Relaxed point defects in Dy2SnS5 (Pbam)

Each is one defect in a periodic cell, named by the atoms that it adds and removes. Nearby atoms may have rearranged, and its site needn't be the most stable one. Unless it was free, the lattice is the bulk crystal's, which may come from another functional.

S in place of one Dy atom (Dy15S41Sn8, charge +3), loosely relaxed in r2SCAN:
64
Lattice="-7.738 0 7.5867 -7.738 0 -7.5867 0 -11.3201 0" pbc="T T T"
S -8.955 -9.152 -5.976
S -6.345 -2.254 -5.698
S -7.743 -5.595 -5.617
Sn -7.701 -0.174 -5.629
S -10.249 -6.737 -3.865
S -6.478 -10.204 -3.825
Dy -7.443 -7.533 -3.819
S -5.223 -4.622 -3.794
Dy -7.999 -3.666 -3.769
Dy -4.113 -1.95 -3.794
S -9.092 -1.051 -3.757
Dy -11.53 -9.322 -3.704
S -9.104 -9.098 -1.954
Sn -7.749 -11.291 -1.882
S -3.781 -11.202 -1.928
S -12.915 -7.845 -1.913
S -5.246 -7.813 -1.898
Sn -11.608 -5.678 -1.904
S -7.746 -5.629 -1.885
Sn -3.87 -5.621 -1.879
S -10.278 -3.468 -1.914
S -2.555 -3.417 -1.911
S -6.344 -2.137 -1.909
S -11.682 -11.311 -1.826
S -14.064 -10.194 -0.013
S -6.435 -10.204 -0.003
Dy -11.282 -9.288 -0.005
Dy -3.765 -9.28 -0.005
S -15.449 -8.573 0.001
Dy -7.543 -7.608 0.003
S -10.242 -6.683 -0.002
S -2.495 -6.602 -0.001
S -12.965 -4.642 0
S -5.212 -4.527 0
Dy -0.277 -3.826 -0.006
Dy -7.931 -3.654 -0.001
Dy -11.802 -2.026 -0.002
Dy -4.09 -1.893 -0.003
S -9.055 -1.07 -0.001
S -1.257 -1.124 -0.008
S -11.679 -11.311 1.827
Sn -7.748 -11.288 1.879
S -3.776 -11.202 1.914
S -12.935 -7.84 1.892
S -5.235 -7.816 1.898
Sn -11.609 -5.681 1.902
S -7.746 -5.629 1.884
Sn -3.872 -5.616 1.875
S -10.283 -3.47 1.915
S -2.553 -3.412 1.907
S -6.339 -2.136 1.9
S -9.102 -9.099 1.951
Dy -11.551 -9.328 3.691
S -6.47 -10.206 3.819
Dy -7.451 -7.534 3.817
S -5.214 -4.614 3.795
Dy -7.98 -3.668 3.763
Dy -4.118 -1.945 3.791
S -9.086 -1.057 3.752
S -10.262 -6.758 3.857
S -7.748 -5.596 5.612
Sn -7.695 -0.17 5.621
S -6.342 -2.256 5.691
S -8.954 -9.147 5.969

S in place of one Dy atom (Dy15S41Sn8, charge -1), loosely relaxed in r2SCAN:
64
Lattice="-7.738 0 7.5867 -7.738 0 -7.5867 0 -11.3201 0" pbc="T T T"
S -7.708 -8.416 -6.708
S -6.314 -2.272 -5.685
S -7.705 -5.588 -5.616
Sn -7.742 -0.243 -5.636
S -6.499 -10.231 -3.859
Dy -7.377 -7.554 -3.912
S -10.25 -6.782 -3.87
Dy -11.468 -9.297 -3.758
S -5.136 -4.569 -3.785
Dy -7.955 -3.74 -3.774
Dy -4.072 -1.973 -3.8
S -9.084 -1.145 -3.746
S -9.093 -9.107 -1.967
S -5.274 -7.835 -1.968
Sn -7.747 -11.297 -1.898
S -12.909 -7.874 -1.926
Sn -11.611 -5.703 -1.927
S -7.715 -5.661 -1.911
Sn -3.835 -5.636 -1.885
S -10.238 -3.482 -1.906
S -2.508 -3.437 -1.909
S -6.373 -2.18 -1.911
S -3.902 -0.034 -1.909
S -11.67 -11.277 -1.84
Dy -3.795 -9.303 -0.119
S -6.454 -10.199 -0.011
Dy -11.362 -9.267 -0.004
Dy -7.536 -7.594 -0.006
S -10.228 -6.709 -0.041
S -2.557 -6.71 -0.022
S -12.87 -4.58 -0.005
S -5.193 -4.528 -0.012
Dy -0.169 -3.878 -0.033
Dy -7.923 -3.71 -0.012
Dy -11.776 -1.985 -0.014
Dy -4.053 -1.969 -0.002
S -1.257 -1.244 -0.016
S -9.03 -1.108 -0.007
S -14.306 -10.047 0.186
S -1.677 -9.514 1.582
S -11.653 -11.31 1.841
Sn -3.842 -5.654 1.849
Sn -7.752 -11.29 1.894
S -3.83 -11.257 1.908
S -9.104 -9.108 1.859
S -5.263 -7.839 1.883
Sn -11.523 -5.649 1.903
S -7.721 -5.648 1.896
S -10.2 -3.453 1.89
S -2.509 -3.435 1.898
S -6.331 -2.146 1.89
S -12.722 -7.834 1.959
S -9.065 -1.12 3.746
S -6.466 -10.214 3.821
Dy -11.332 -9.359 3.76
S -10.238 -6.735 3.839
S -5.134 -4.551 3.767
Dy -7.897 -3.702 3.797
Dy -4.105 -1.952 3.806
Dy -7.538 -7.578 3.914
S -9.226 -9.154 5.562
S -7.681 -5.581 5.609
Sn -7.886 -11.284 5.657
S -6.357 -2.13 5.709

S in place of one Dy atom (Dy15S41Sn8, charge -3), loosely relaxed in r2SCAN:
64
Lattice="-7.738 0 7.5867 -7.738 0 -7.5867 0 -11.3201 0" pbc="T T T"
Sn -7.841 -11.306 -5.66
S -6.361 -2.182 -5.687
S -7.681 -5.562 -5.618
S -9.315 -9.217 -5.433
Dy -7.565 -7.607 -3.971
S -6.458 -10.211 -3.785
Dy -11.414 -9.368 -3.781
S -10.254 -6.741 -3.829
S -5.133 -4.554 -3.762
Dy -7.918 -3.708 -3.793
Dy -4.091 -1.965 -3.796
S -9.064 -1.124 -3.761
S -12.792 -7.866 -1.988
Sn -7.74 -11.296 -1.888
S -9.097 -9.111 -1.851
S -5.234 -7.86 -1.874
Sn -11.586 -5.682 -1.919
S -7.714 -5.68 -1.922
Sn -3.83 -5.684 -1.861
S -10.232 -3.467 -1.89
S -2.513 -3.457 -1.9
S -6.38 -2.202 -1.882
S -3.927 -0.059 -1.876
S -11.659 -11.31 -1.839
S -6.412 -10.217 0.004
S -14.304 -9.996 -0.006
Dy -11.349 -9.269 -0.004
Dy -3.597 -9.338 -0.005
S -15.256 -8.297 -0.019
Dy -7.499 -7.62 0.004
S -10.224 -6.692 -0.003
S -2.505 -6.718 0.001
S -12.88 -4.582 0.003
S -5.198 -4.564 0.002
Dy -0.174 -3.824 -0.004
Dy -7.946 -3.745 -0.001
Dy -11.807 -1.989 0.007
Dy -4.083 -1.994 0.007
S -1.317 -1.188 0.001
S -9.029 -1.126 -0.001
S -11.663 -11.306 1.839
S -9.101 -9.111 1.846
Sn -7.74 -11.291 1.892
S -5.232 -7.861 1.879
Sn -11.588 -5.685 1.919
S -7.712 -5.682 1.925
Sn -3.834 -5.682 1.863
S -10.221 -3.471 1.893
S -2.513 -3.458 1.904
S -6.384 -2.201 1.885
S -3.927 -0.048 1.874
S -12.799 -7.872 1.977
S -6.456 -10.218 3.796
Dy -11.43 -9.37 3.782
S -10.257 -6.747 3.824
S -5.135 -4.551 3.769
Dy -7.917 -3.716 3.799
Dy -4.092 -1.959 3.793
S -9.064 -1.136 3.754
Dy -7.557 -7.614 3.986
S -9.325 -9.233 5.414
S -7.686 -5.57 5.624
Sn -7.85 -11.316 5.659
S -6.355 -2.182 5.691

S in place of one Dy atom (Dy15S41Sn8, charge +2, atomic moments summing to 0.7 μB), loosely relaxed in r2SCAN:
64
Lattice="-7.738 0 7.5867 -7.738 0 -7.5867 0 -11.3201 0" pbc="T T T"
S -8.964 -9.156 -5.98
S -6.328 -2.25 -5.695
S -7.745 -5.6 -5.61
Sn -7.694 -0.174 -5.63
S -10.28 -6.777 -3.867
S -6.494 -10.196 -3.82
Dy -7.484 -7.533 -3.803
S -5.188 -4.583 -3.797
Dy -7.969 -3.675 -3.763
Dy -4.082 -1.954 -3.786
S -9.078 -1.068 -3.757
Dy -11.559 -9.309 -3.709
Sn -7.753 -11.293 -1.878
S -3.776 -11.19 -1.931
S -9.127 -9.107 -1.949
S -12.952 -7.841 -1.908
S -5.267 -7.817 -1.897
Sn -11.61 -5.679 -1.905
S -7.742 -5.626 -1.886
Sn -3.873 -5.619 -1.881
S -10.252 -3.466 -1.908
S -2.517 -3.422 -1.909
S -6.331 -2.131 -1.904
S -11.683 -11.304 -1.831
S -14.065 -10.194 -0.007
S -6.446 -10.195 -0.002
Dy -11.312 -9.282 0
Dy -3.781 -9.267 -0.001
S -15.456 -8.557 -0.004
Dy -7.558 -7.594 -0.001
S -10.269 -6.71 -0.003
S -2.518 -6.631 0.001
S -12.949 -4.62 0.002
S -5.186 -4.497 -0.001
Dy -0.258 -3.834 -0.006
Dy -7.918 -3.673 0.005
Dy -11.786 -2.024 -0.01
Dy -4.065 -1.896 -0.014
S -9.046 -1.084 0
S -1.245 -1.132 -0.008
S -11.681 -11.313 1.829
Sn -7.748 -11.29 1.876
S -3.769 -11.201 1.916
S -9.117 -9.106 1.945
S -12.973 -7.832 1.891
S -5.264 -7.818 1.894
Sn -11.608 -5.683 1.903
S -7.747 -5.634 1.882
Sn -3.877 -5.616 1.876
S -10.26 -3.464 1.908
S -2.52 -3.417 1.901
S -6.314 -2.125 1.901
Dy -11.581 -9.314 3.688
Dy -7.957 -3.68 3.75
S -9.072 -1.071 3.75
S -6.484 -10.194 3.819
Dy -7.486 -7.527 3.809
S -5.182 -4.577 3.793
Dy -4.087 -1.953 3.797
S -10.291 -6.794 3.857
S -7.75 -5.596 5.606
Sn -7.689 -0.171 5.622
S -6.333 -2.254 5.689
S -8.962 -9.151 5.976

S in place of one Dy atom (Dy15S41Sn8, charge -2, atomic moments summing to 0.7 μB), loosely relaxed in r2SCAN:
64
Lattice="-7.738 0 7.5867 -7.738 0 -7.5867 0 -11.3201 0" pbc="T T T"
S -6.376 -2.168 -5.691
S -9.29 -9.218 -5.565
S -7.684 -5.574 -5.621
Sn -7.869 -0.029 -5.631
Dy -7.547 -7.595 -3.96
S -6.467 -10.222 -3.819
Dy -11.411 -9.363 -3.787
S -10.264 -6.748 -3.829
S -5.135 -4.552 -3.767
Dy -7.932 -3.717 -3.792
Dy -4.1 -1.962 -3.795
S -9.089 -1.127 -3.744
S -12.825 -7.868 -1.981
Sn -7.74 -11.302 -1.89
S -9.1 -9.113 -1.888
S -5.239 -7.864 -1.895
Sn -11.595 -5.675 -1.914
S -7.716 -5.681 -1.925
Sn -3.834 -5.675 -1.864
S -10.237 -3.466 -1.894
S -2.511 -3.443 -1.895
S -6.386 -2.201 -1.889
S -3.932 -0.049 -1.882
S -11.663 -11.305 -1.841
S -6.429 -10.214 -0.001
S -14.277 -10.091 0.011
Dy -11.335 -9.277 0.001
Dy -3.649 -9.339 -0.01
Dy -7.504 -7.611 -0.004
S -10.232 -6.697 -0.008
S -2.507 -6.714 -0.003
S -12.886 -4.577 0.008
S -5.199 -4.561 -0.001
Dy -0.186 -3.837 -0.007
Dy -7.951 -3.741 -0.005
Dy -11.802 -1.987 0.003
Dy -4.089 -1.986 0.007
S -1.296 -1.174 -0.001
S -9.036 -1.119 -0.005
S -15.1 -8.289 0.09
S -11.657 -11.308 1.842
Sn -7.741 -11.301 1.887
S -9.1 -9.115 1.868
S -5.234 -7.862 1.884
Sn -11.573 -5.67 1.922
S -7.716 -5.678 1.916
Sn -3.835 -5.675 1.859
S -10.222 -3.466 1.895
S -2.512 -3.45 1.902
S -6.386 -2.2 1.886
S -3.927 -0.036 1.883
S -12.77 -7.864 1.995
S -9.078 -1.132 3.742
S -6.464 -10.219 3.808
Dy -11.394 -9.373 3.788
S -10.251 -6.744 3.835
S -5.14 -4.554 3.77
Dy -7.924 -3.72 3.8
Dy -4.111 -1.958 3.793
Dy -7.555 -7.596 3.946
S -9.29 -9.212 5.52
S -7.684 -5.585 5.627
Sn -7.868 -0.003 5.634
S -6.369 -2.166 5.692

Dy in place of one S atom (Dy17S39Sn8, charge +1), loosely relaxed in r2SCAN:
64
Lattice="-7.738 0 7.5867 -7.738 0 -7.5867 0 -11.3201 0" pbc="T T T"
Sn -7.505 -11.119 -5.797
S -6.302 -2.291 -5.669
S -9.152 -8.966 -5.622
S -7.773 -5.567 -5.585
Dy -4.167 -2.044 -3.891
S -8.96 -0.976 -3.874
Dy -11.411 -9.351 -3.809
S -5.183 -4.62 -3.765
Dy -7.896 -3.608 -3.765
S -6.382 -10.145 -3.668
Dy -7.549 -7.583 -3.74
S -10.358 -6.78 -3.695
S -3.691 -11.277 -1.956
S -9.041 -9.103 -1.865
Sn -11.472 -5.552 -1.851
S -7.736 -5.627 -1.865
Sn -3.859 -5.634 -1.864
S -10.165 -3.401 -1.888
S -2.503 -3.444 -1.935
S -6.299 -2.155 -1.879
Sn -7.719 -0.009 -1.918
S -11.551 -11.316 -1.841
S -5.201 -7.82 -1.84
S -13.048 -8.155 -1.629
Dy -14.071 -10.706 -1.286
S -6.351 -10.214 -0.031
Dy -11.025 -9.324 0.015
Dy -7.441 -7.583 0.034
S -10.229 -6.722 0.018
S -12.931 -4.691 -0.004
S -5.193 -4.548 0.027
Dy -7.903 -3.696 0.027
Dy -0.191 -3.648 0.037
Dy -11.782 -2.102 0.006
S -9.01 -1.058 -0.008
Dy -3.595 -9.241 0.094
Dy -15.306 -7.377 0.107
S -2.566 -6.647 0.058
Dy -4.071 -2.007 0.061
S -1.442 -1.27 0.245
S -11.854 -11.247 1.687
Sn -7.604 -11.316 1.842
S -3.9 -11.293 1.925
S -13.025 -7.911 1.86
S -5.223 -7.811 1.948
Sn -11.622 -5.737 1.916
S -7.719 -5.659 1.943
S -10.286 -3.587 1.863
S -6.318 -2.217 1.936
S -9.059 -9.131 1.956
Sn -3.905 -5.624 1.962
S -2.553 -3.483 1.979
S -9.232 -1.297 3.329
S -6.45 -10.164 3.733
Dy -11.534 -9.278 3.723
S -10.308 -6.808 3.828
Dy -7.94 -3.719 3.792
Dy -4.061 -1.963 3.814
Dy -7.554 -7.621 3.873
S -5.198 -4.582 3.891
Sn -8.937 -0.283 5.536
S -7.742 -5.609 5.708
S -6.291 -2.134 5.778
S -8.94 -8.941 5.954

Dy in place of one S atom (Dy17S39Sn8, charge +3), loosely relaxed in r2SCAN:
64
Lattice="-7.738 0 7.5867 -7.738 0 -7.5867 0 -11.3201 0" pbc="T T T"
Sn -7.422 -11.03 -5.779
S -6.321 -2.266 -5.705
S -9.15 -8.96 -5.634
S -7.759 -5.581 -5.616
Dy -4.208 -2.063 -3.906
S -8.961 -0.936 -3.92
Dy -11.374 -9.37 -3.792
S -5.184 -4.636 -3.783
Dy -7.902 -3.599 -3.793
S -6.405 -10.098 -3.653
Dy -7.56 -7.549 -3.729
S -10.35 -6.775 -3.705
S -3.938 -11.269 -1.935
S -9.068 -9.093 -1.86
S -7.744 -5.602 -1.874
Sn -3.847 -5.636 -1.874
Sn -11.415 -5.503 -1.861
S -10.151 -3.355 -1.898
S -2.506 -3.434 -1.929
S -6.331 -2.169 -1.883
Sn -7.755 0.001 -1.924
S -5.204 -7.802 -1.839
S -11.542 -0.024 -1.804
S -13.076 -8.261 -1.584
Dy -14.056 -10.815 -1.301
S -6.376 -10.184 -0.049
Dy -11.028 -9.312 0.04
Dy -7.452 -7.56 0.023
S -10.225 -6.696 0.027
S -2.54 -6.679 0.026
S -12.901 -4.679 -0.017
S -5.186 -4.582 0.033
Dy -7.908 -3.695 0.03
Dy -0.156 -3.705 0.017
S -9.011 -1.047 0.024
Dy -3.676 -9.218 0.132
Dy -15.257 -7.447 0.138
Dy -11.746 -2.11 0.052
Dy -4.123 -2.036 0.072
S -1.338 -1.21 0.13
S -11.817 -11.253 1.747
Sn -7.573 -11.285 1.817
S -3.885 -11.304 1.89
S -13.002 -7.884 1.864
Sn -11.596 -5.705 1.921
Sn -3.87 -5.631 1.94
S -10.233 -3.525 1.896
S -2.51 -3.449 1.936
S -6.344 -2.21 1.939
S -9.04 -9.133 1.977
S -5.221 -7.818 1.978
S -7.707 -5.658 1.951
S -9.163 -1.237 3.486
S -6.439 -10.22 3.75
Dy -11.568 -9.23 3.71
Dy -7.495 -7.634 3.823
S -10.279 -6.793 3.829
Dy -7.901 -3.756 3.821
Dy -4.045 -1.965 3.778
S -5.154 -4.577 3.862
Sn -9.317 -0.235 5.598
S -7.718 -5.688 5.716
S -6.313 -2.147 5.731
S -8.948 -9.156 5.909

Dy in place of one S atom (Dy17S39Sn8, charge +5), loosely relaxed in r2SCAN:
64
Lattice="-7.738 0 7.5867 -7.738 0 -7.5867 0 -11.3201 0" pbc="T T T"
S -8.864 -9.086 -5.791
S -7.767 -5.563 -5.619
S -6.457 -2.19 -5.644
Sn -7.791 -11.286 -5.318
Dy -4.22 -2.036 -3.882
Dy -11.44 -9.378 -3.788
S -10.309 -6.829 -3.757
S -5.197 -4.597 -3.77
Dy -7.484 -7.558 -3.744
Dy -7.948 -3.677 -3.735
S -6.397 -10.195 -3.635
S -9.104 -1.074 -3.639
S -3.944 -11.285 -1.88
S -9.056 -9.106 -1.892
S -5.21 -7.819 -1.88
Sn -11.419 -5.563 -1.876
S -7.747 -5.639 -1.872
Sn -3.836 -5.611 -1.864
S -10.172 -3.415 -1.885
S -6.356 -2.168 -1.861
Sn -7.74 -11.307 -1.774
S -2.495 -3.331 -1.846
S -11.52 -0.043 -1.818
S -13.086 -8.285 -1.626
Dy -14.017 -10.91 -1.359
S -6.368 -10.187 0.015
Dy -11.03 -9.31 0.028
Dy -7.453 -7.554 0.024
S -10.237 -6.695 0.021
S -2.502 -6.692 0.038
S -12.948 -4.717 -0.008
S -5.2 -4.629 0.029
Dy -7.935 -3.718 0.031
Dy -0.192 -3.687 -0.004
Dy -11.736 -2.136 0.017
S -0.684 -0.905 -0.037
Dy -3.701 -9.202 0.085
Dy -15.131 -7.327 0.079
Dy -4.231 -2.058 0.081
S -9.048 -1.054 0.071
S -11.97 -11.227 1.666
Sn -7.629 -11.293 1.846
S -3.714 -11.317 1.837
S -12.986 -7.877 1.868
Sn -11.616 -5.682 1.921
S -7.72 -5.647 1.937
Sn -3.819 -5.628 1.922
S -10.271 -3.495 1.911
S -2.501 -3.387 1.879
S -6.36 -2.207 1.935
S -9.069 -9.127 1.979
S -5.199 -7.827 1.955
S -9.204 -1.212 3.498
S -6.45 -10.245 3.738
Dy -11.524 -9.193 3.695
Dy -7.48 -7.601 3.789
S -10.285 -6.714 3.812
S -5.138 -4.655 3.837
Dy -7.9 -3.735 3.809
Dy -4.102 -2.011 3.77
Sn -9.34 -0.03 5.52
S -7.739 -5.644 5.673
S -6.212 -2.233 5.658
S -9.087 -8.99 5.793

Dy in place of one S atom (Dy17S39Sn8, charge -1), loosely relaxed in r2SCAN:
64
Lattice="-7.738 0 7.5867 -7.738 0 -7.5867 0 -11.3201 0" pbc="T T T"
S -9.219 -8.96 -5.624
S -7.567 -5.743 -5.586
Sn -8.273 -11.296 -5.388
S -6.205 -2.7 -5.098
S -6.414 -10.287 -3.701
Dy -11.373 -9.328 -3.695
Dy -7.52 -7.746 -3.717
S -10.259 -6.736 -3.672
Dy -8.111 -3.853 -3.727
Dy -4.024 -1.972 -3.717
S -9.096 -1.248 -3.411
Sn -4.207 -5.615 -2.174
S -2.52 -3.498 -2.013
S -12.986 -7.844 -1.869
S -7.568 -5.738 -1.863
S -10.143 -3.64 -1.916
S -9.118 -9.237 -1.832
S -5.257 -8.019 -1.777
Sn -11.702 -5.66 -1.772
S -6.161 -2.331 -1.801
Sn -7.493 -0.069 -1.817
S -3.79 -0.034 -1.821
S -11.684 -0.141 -1.654
S -14.283 -10.045 -0.152
S -12.942 -4.243 -0.063
S -1.192 -1.436 -0.147
Dy -3.639 -9.3 0.038
Dy -7.61 -7.706 0.029
S -2.491 -6.523 -0.049
Dy -0.655 -4.13 -0.047
Dy -3.973 -2.036 0.038
S -8.691 -1.228 0.04
S -6.311 -10.203 0.111
Dy -11.488 -9.336 0.053
Dy -15.33 -7.633 0.058
S -10.405 -6.754 0.12
Dy -7.64 -3.805 0.084
Dy -11.043 -2.166 0.063
S -5.071 -4.559 0.152
Dy -13.98 -1.18 0.426
S -11.74 -0.166 1.791
S -9.129 -9.267 1.887
S -7.661 -5.767 1.915
Sn -7.582 -0.014 1.946
S -13.081 -8.071 1.971
S -5.155 -7.907 1.971
Sn -3.843 -5.723 1.979
S -10.055 -3.537 2.038
S -2.476 -3.492 2.006
S -6.215 -2.189 1.993
S -3.594 -0.04 1.973
Sn -11.821 -5.636 2.081
S -9.084 -1.091 3.661
S -6.368 -10.215 3.829
Dy -7.611 -7.696 3.792
S -10.257 -6.941 3.823
Dy -7.954 -3.746 3.809
Dy -11.451 -9.356 3.855
S -5.16 -4.574 3.854
Dy -4.088 -2.013 3.908
Sn -7.917 -11.31 5.538
S -6.467 -2.17 5.511
S -7.653 -5.758 5.649
S -9.182 -9.151 5.719

Dy in place of one S atom (Dy17S39Sn8, charge +2, atomic moments summing to 0.7 μB), loosely relaxed in r2SCAN:
64
Lattice="-7.738 0 7.5867 -7.738 0 -7.5867 0 -11.3201 0" pbc="T T T"
Sn -7.467 -11.071 -5.785
S -6.312 -2.276 -5.689
S -9.152 -8.959 -5.625
S -7.765 -5.577 -5.6
Dy -4.189 -2.049 -3.902
S -8.96 -0.954 -3.896
Dy -11.395 -9.357 -3.8
S -5.184 -4.628 -3.774
Dy -7.897 -3.605 -3.784
S -6.39 -10.122 -3.659
Dy -7.554 -7.567 -3.734
S -10.354 -6.772 -3.701
S -3.783 -11.28 -1.949
S -9.057 -9.099 -1.863
S -7.741 -5.615 -1.869
Sn -3.852 -5.637 -1.869
Sn -11.442 -5.527 -1.853
S -10.159 -3.38 -1.899
S -2.503 -3.438 -1.934
S -6.313 -2.161 -1.882
Sn -7.734 -0.002 -1.921
S -5.203 -7.813 -1.837
S -11.555 -0.013 -1.819
S -13.063 -8.216 -1.605
Dy -14.085 -10.77 -1.291
S -6.359 -10.205 -0.038
Dy -11.022 -9.314 0.03
Dy -7.449 -7.574 0.031
S -10.227 -6.706 0.026
S -2.555 -6.661 0.045
S -12.92 -4.689 -0.011
S -5.187 -4.561 0.028
Dy -7.905 -3.699 0.029
Dy -0.181 -3.677 0.034
Dy -11.761 -2.115 0.034
S -9.01 -1.053 0.003
Dy -3.628 -9.236 0.111
Dy -15.281 -7.413 0.119
Dy -4.093 -2.014 0.064
S -1.402 -1.238 0.201
S -11.839 -11.249 1.708
Sn -7.589 -11.305 1.828
S -3.898 -11.295 1.914
S -13.011 -7.896 1.863
Sn -11.611 -5.719 1.918
S -7.709 -5.659 1.947
Sn -3.89 -5.628 1.949
S -10.261 -3.56 1.881
S -6.33 -2.214 1.934
S -9.048 -9.135 1.967
S -5.222 -7.817 1.962
S -2.532 -3.467 1.96
S -9.205 -1.271 3.393
S -6.455 -10.195 3.744
Dy -11.547 -9.257 3.721
Dy -7.525 -7.626 3.849
S -10.294 -6.798 3.825
Dy -7.92 -3.736 3.803
Dy -4.055 -1.963 3.789
S -5.174 -4.579 3.875
Sn -9.08 -0.249 5.566
S -7.732 -5.646 5.71
S -6.308 -2.145 5.759
S -8.959 -9.026 5.933

Dy in place of one S atom (Dy17S39Sn8, charge +4, atomic moments summing to 0.7 μB), loosely relaxed in r2SCAN:
64
Lattice="-7.738 0 7.5867 -7.738 0 -7.5867 0 -11.3201 0" pbc="T T T"
S -8.91 -9.048 -5.723
S -7.769 -5.561 -5.615
S -6.398 -2.236 -5.599
Sn -7.803 -11.297 -5.293
Dy -4.216 -2.052 -3.886
Dy -11.429 -9.369 -3.799
S -5.187 -4.621 -3.752
Dy -7.493 -7.556 -3.735
S -10.317 -6.808 -3.741
Dy -7.935 -3.678 -3.73
S -6.392 -10.194 -3.629
S -9.104 -1.091 -3.602
S -3.835 -11.285 -1.913
S -9.059 -9.115 -1.886
S -5.191 -7.831 -1.87
Sn -11.445 -5.565 -1.868
S -7.74 -5.64 -1.856
Sn -3.833 -5.621 -1.864
S -10.185 -3.424 -1.875
S -6.334 -2.164 -1.857
Sn -7.728 -11.311 -1.773
S -2.476 -3.302 -1.842
S -11.591 -0.023 -1.811
S -13.095 -8.255 -1.638
S -6.335 -10.201 0.005
Dy -11.059 -9.323 0.02
Dy -7.455 -7.573 0.026
S -10.248 -6.716 0.014
S -2.51 -6.675 0.042
S -12.96 -4.72 -0.007
S -5.184 -4.598 0.026
Dy -7.928 -3.713 0.031
Dy -0.171 -3.626 0.017
Dy -11.776 -2.123 0.017
S -9.046 -1.054 0.045
Dy -3.624 -9.225 0.082
Dy -15.186 -7.322 0.064
Dy -4.189 -2.03 0.071
S -0.739 -0.837 0.083
S -11.979 -11.226 1.669
Sn -7.624 -11.299 1.828
S -13.004 -7.892 1.865
S -5.188 -7.821 1.938
Sn -11.623 -5.71 1.915
S -7.713 -5.652 1.931
Sn -3.831 -5.618 1.931
S -10.295 -3.547 1.885
S -2.502 -3.379 1.896
S -6.339 -2.207 1.924
S -3.713 -0.001 1.86
S -9.067 -9.127 1.96
S -9.265 -1.265 3.315
S -6.438 -10.231 3.705
Dy -11.507 -9.21 3.697
Dy -7.489 -7.603 3.816
S -10.279 -6.73 3.813
S -5.155 -4.64 3.843
Dy -7.919 -3.719 3.794
Dy -4.115 -2 3.79
Sn -9.199 -0.127 5.41
S -7.751 -5.608 5.678
S -6.248 -2.218 5.675
S -9.024 -8.995 5.813
Dy -6.404 -10.871 6.221

Dy in place of one Sn atom (Dy17S40Sn7, charge -1), relaxed in r2SCAN:
64
Lattice="-7.738 0 7.5867 -7.738 0 -7.5867 0 -11.3201 0" pbc="T T T"
Dy -7.698 -11.314 -5.688
S -9.159 -9.012 -5.681
S -7.734 -5.659 -5.688
S -6.306 -2.324 -5.694
Dy -11.391 -9.344 -3.795
Dy -7.56 -7.624 -3.79
S -10.3 -6.74 -3.778
S -5.17 -4.58 -3.778
Dy -7.913 -3.696 -3.792
Dy -4.085 -1.972 -3.799
S -6.42 -10.151 -3.654
S -9.044 -1.16 -3.681
S -9.133 -9.122 -1.875
S -12.972 -7.822 -1.938
S -5.234 -7.817 -1.863
Sn -11.604 -5.66 -1.896
S -7.738 -5.659 -1.88
Sn -3.866 -5.659 -1.893
S -10.238 -3.489 -1.855
S -2.501 -3.495 -1.923
S -6.341 -2.2 -1.878
S -11.602 -0.004 -1.896
Sn -7.742 -0.003 -1.87
S -3.864 -0.004 -1.893
S -14.16 -10.147 -0.133
S -1.308 -1.157 -0.109
S -6.433 -10.21 0.021
Dy -11.445 -9.358 -0.022
Dy -3.648 -9.349 0.004
Dy -15.301 -7.623 0.005
Dy -7.549 -7.625 0.01
S -10.313 -6.782 0.013
S -2.562 -6.741 -0.008
S -12.908 -4.58 -0.014
S -5.159 -4.538 0.016
Dy -7.927 -3.696 0.005
Dy -0.176 -3.693 0
Dy -11.818 -1.976 0.012
Dy -4.03 -1.963 -0.008
S -9.043 -1.109 0.021
S -11.667 -11.311 1.901
Sn -7.734 -11.317 1.899
S -3.829 -11.318 1.898
S -9.129 -9.14 1.9
S -13.001 -7.863 1.897
S -5.239 -7.848 1.895
Sn -11.611 -5.668 1.898
S -7.734 -5.66 1.899
Sn -3.86 -5.651 1.899
S -10.231 -3.473 1.903
S -2.468 -3.459 1.901
S -6.35 -2.18 1.898
S -6.433 -10.21 3.78
Dy -11.439 -9.353 3.818
Dy -7.545 -7.624 3.792
S -10.311 -6.778 3.783
S -5.158 -4.535 3.783
Dy -7.924 -3.695 3.788
Dy -4.025 -1.958 3.808
S -9.043 -1.109 3.773
S -9.134 -9.119 5.675
S -7.736 -5.66 5.679
S -6.341 -2.197 5.673
Sn -7.741 0 5.669

Sn in place of one Dy atom (Dy15S40Sn9, charge +1), loosely relaxed in r2SCAN:
64
Lattice="-7.738 0 7.5867 -7.738 0 -7.5867 0 -11.3201 0" pbc="T T T"
S -7.741 -5.761 -5.801
S -9.168 -9.149 -5.712
S -6.355 -2.196 -5.699
Sn -7.715 -0.002 -5.689
S -6.435 -10.219 -3.795
Dy -11.41 -9.335 -3.781
Dy -7.498 -7.629 -3.804
S -10.269 -6.728 -3.813
S -5.18 -4.545 -3.827
Dy -7.928 -3.695 -3.789
Dy -4.063 -1.955 -3.812
S -9.037 -1.103 -3.798
S -12.907 -7.851 -1.962
S -11.644 -11.304 -1.867
S -9.106 -9.115 -1.918
S -5.25 -7.854 -1.906
Sn -11.588 -5.664 -1.895
S -7.718 -5.656 -1.917
Sn -3.895 -5.642 -1.942
S -10.214 -3.458 -1.904
S -2.465 -3.478 -1.901
S -6.353 -2.192 -1.909
Sn -7.751 0.001 -1.897
S -3.86 -0.008 -1.909
S -6.452 -10.218 0
S -14.218 -10.005 0.002
Dy -3.744 -9.396 -0.003
Dy -11.405 -9.302 -0.006
Sn -0.19 -7.678 -0.001
Dy -7.535 -7.61 -0.001
S -2.661 -6.801 -0.004
S -10.268 -6.735 -0.005
S -12.893 -4.554 -0.002
S -5.153 -4.56 -0.002
Dy -7.938 -3.706 -0.007
Dy -0.184 -3.691 -0.007
Dy -11.772 -1.967 0
Dy -4.062 -1.969 0
S -9.033 -1.107 -0.004
S -1.274 -1.085 -0.005
S -11.647 -11.303 1.862
S -9.107 -9.116 1.912
S -5.254 -7.854 1.901
Sn -11.587 -5.666 1.886
S -7.716 -5.658 1.908
Sn -3.897 -5.644 1.937
S -10.21 -3.458 1.901
S -2.462 -3.48 1.894
S -6.357 -2.197 1.898
Sn -7.749 0.001 1.895
S -3.859 -0.008 1.906
S -12.905 -7.851 1.954
S -6.439 -10.219 3.797
Dy -11.406 -9.333 3.771
Dy -7.503 -7.627 3.804
S -10.268 -6.73 3.804
S -5.182 -4.544 3.822
Dy -7.934 -3.695 3.775
Dy -4.059 -1.956 3.807
S -9.037 -1.097 3.794
S -9.171 -9.15 5.716
S -6.355 -2.196 5.693
Sn -7.711 -0.004 5.688
S -7.74 -5.756 5.794
